Relaxed crystal structures

Fe4AlSi3 (Im-3m), relaxed in r2SCAN:
{"group": "Im-3m", "cell": {"a": 5.494}, "sites": [["Fe", "8c", 0.25, 0.25, 0.25], ["Al", "2a", 0, 0, 0], ["Si", "6b", 0, 0.5, 0.5]]}

Fe2Ru2AlSi3 (Pn-3m), relaxed in r2SCAN:
{"group": "Pn-3m", "origin": 1, "cell": {"a": 5.688}, "sites": [["Al", "2a", 0, 0, 0], ["Fe", "4b", 0.25, 0.25, 0.25], ["Ru", "4c", 0.75, 0.75, 0.75], ["Si", "6d", 0, 0.5, 0.5]]}

ReFe3Si4 (Im-3m), relaxed in r2SCAN:
{"group": "Im-3m", "cell": {"a": 5.613}, "sites": [["Si", "8c", 0.25, 0.25, 0.25], ["Re", "2a", 0, 0, 0], ["Fe", "6b", 0, 0.5, 0.5]]}

ReFe3Si4 (P4/mmm), relaxed in r2SCAN:
{"group": "P4/mmm", "cell": {"a": 5.606, "c": 2.802}, "sites": [["Re", "1a", 0, 0, 0], ["Fe", "1c", 0.5, 0.5, 0], ["Fe", "2f", 0, 0.5, 0], ["Si", "4k", 0.2584, 0.2584, 0.5]]}

Fe7CoAl2Si6 (R-3m), relaxed in r2SCAN:
{"group": "R-3m", "cell": {"a": 7.773, "c": 9.497}, "sites": [["Co", "3a", 0, 0, 0], ["Fe", "3b", 0, 0, 0.5], ["Fe", "9d", 0.5, 0, 0.5], ["Fe", "9e", 0.5, 0, 0], ["Al", "6c", 0, 0, 0.2509], ["Si", "18h", 0.1683, 0.8317, 0.0841]]}

Fe4Ru4AlSi7 (P-43m), relaxed in r2SCAN:
{"group": "P-43m", "cell": {"a": 5.679}, "sites": [["Al", "1a", 0, 0, 0], ["Si", "1b", 0.5, 0.5, 0.5], ["Si", "3c", 0, 0.5, 0.5], ["Si", "3d", 0.5, 0, 0], ["Fe", "4e", 0.2534, 0.2534, 0.2534], ["Ru", "4e", 0.747, 0.747, 0.747]]}

FeCoAlSi (F-43m), relaxed in PBEsol:
{"group": "F-43m", "cell": {"a": 5.54}, "sites": [["Al", "4a", 0, 0, 0], ["Si", "4b", 0.5, 0.5, 0.5], ["Fe", "4c", 0.25, 0.25, 0.25], ["Co", "4d", 0.75, 0.75, 0.75]]}

Fe4Co4Al5Si3 (P-43m), relaxed in r2SCAN:
{"group": "P-43m", "cell": {"a": 5.566}, "sites": [["Al", "1a", 0, 0, 0], ["Al", "1b", 0.5, 0.5, 0.5], ["Si", "3c", 0, 0.5, 0.5], ["Al", "3d", 0.5, 0, 0], ["Fe", "4e", 0.254, 0.254, 0.254], ["Co", "4e", 0.7469, 0.7469, 0.7469]]}

Fe4Co4BeAl3Si4 (P-43m), relaxed in r2SCAN:
{"group": "P-43m", "cell": {"a": 5.485}, "sites": [["Be", "1a", 0, 0, 0], ["Si", "1b", 0.5, 0.5, 0.5], ["Al", "3c", 0, 0.5, 0.5], ["Si", "3d", 0.5, 0, 0], ["Fe", "4e", 0.2459, 0.2459, 0.2459], ["Co", "4e", 0.7536, 0.7536, 0.7536]]}

Fe4Co4GaAl4Si3 (P-43m), relaxed in r2SCAN:
{"group": "P-43m", "cell": {"a": 5.571}, "sites": [["Ga", "1a", 0, 0, 0], ["Al", "1b", 0.5, 0.5, 0.5], ["Si", "3c", 0, 0.5, 0.5], ["Al", "3d", 0.5, 0, 0], ["Fe", "4e", 0.2539, 0.2539, 0.2539], ["Co", "4e", 0.7463, 0.7463, 0.7463]]}

Fe3Co3Al4Si2 (Imm2), relaxed in PBEsol:
{"group": "Imm2", "cell": {"a": 3.944, "b": 11.825, "c": 5.579}, "sites": [["Al", "2a", 0, 0, 0], ["Si", "4d", 0, 0.3326, 0], ["Al", "2a", 0, 0, 0.5004], ["Al", "4d", 0, 0.3366, 0.4997], ["Fe", "2b", 0, 0.5, 0.7602], ["Fe", "4d", 0, 0.1703, 0.7449], ["Co", "2b", 0, 0.5, 0.2422], ["Co", "4d", 0, 0.1696, 0.2538]]}

Fe4Co3IrAl5Si3 (R3m), relaxed in PBEsol:
{"group": "R3m", "cell": {"a": 7.955, "c": 9.74}, "sites": [["Al", "3a", 0, 0, 0.004], ["Al", "3a", 0, 0, 0.4955], ["Si", "9b", 0.1638, 0.8362, 0.332], ["Al", "9b", 0.8363, 0.1637, 0.1686], ["Fe", "3a", 0, 0, 0.254], ["Fe", "9b", 0.8305, 0.1695, 0.9149], ["Ir", "3a", 0, 0, 0.7481], ["Co", "9b", 0.1689, 0.8311, 0.0845]]}

Fe5Co5Al6Si4 (I-4), relaxed in PBEsol:
{"group": "I-4", "cell": {"a": 8.794, "c": 5.56}, "sites": [["Al", "2a", 0, 0, 0], ["Si", "8g", 0.1997, 0.4003, 0], ["Al", "2b", 0, 0, 0.5], ["Al", "8g", 0.2027, 0.4023, 0.4997], ["Fe", "2c", 0, 0.5, 0.25], ["Fe", "8g", 0.2041, 0.898, 0.2554], ["Co", "2d", 0, 0.5, 0.75], ["Co", "8g", 0.2033, 0.8985, 0.7458]]}

Fe5Co5Al6Si4 (I-4), relaxed in r2SCAN:
{"group": "I-4", "cell": {"a": 8.794, "c": 5.557}, "sites": [["Al", "2a", 0, 0, 0], ["Si", "8g", 0.1999, 0.4002, 0], ["Al", "2b", 0, 0, 0.5], ["Al", "8g", 0.2023, 0.4021, 0.4998], ["Fe", "2c", 0, 0.5, 0.25], ["Fe", "8g", 0.2038, 0.8981, 0.2549], ["Co", "2d", 0, 0.5, 0.75], ["Co", "8g", 0.2032, 0.8985, 0.746]]}

Fe5Co5Al6Si4 (P4/m), relaxed in r2SCAN:
{"group": "P4/m", "cell": {"a": 8.793, "c": 2.797}, "sites": [["Fe", "1a", 0, 0, 0], ["Fe", "4j", 0.2894, 0.905, 0], ["Co", "1c", 0.5, 0.5, 0], ["Co", "4j", 0.3918, 0.1976, 0], ["Si", "4k", 0.1967, 0.0995, 0.5], ["Al", "2f", 0, 0.5, 0.5], ["Al", "4k", 0.5983, 0.2956, 0.5]]}
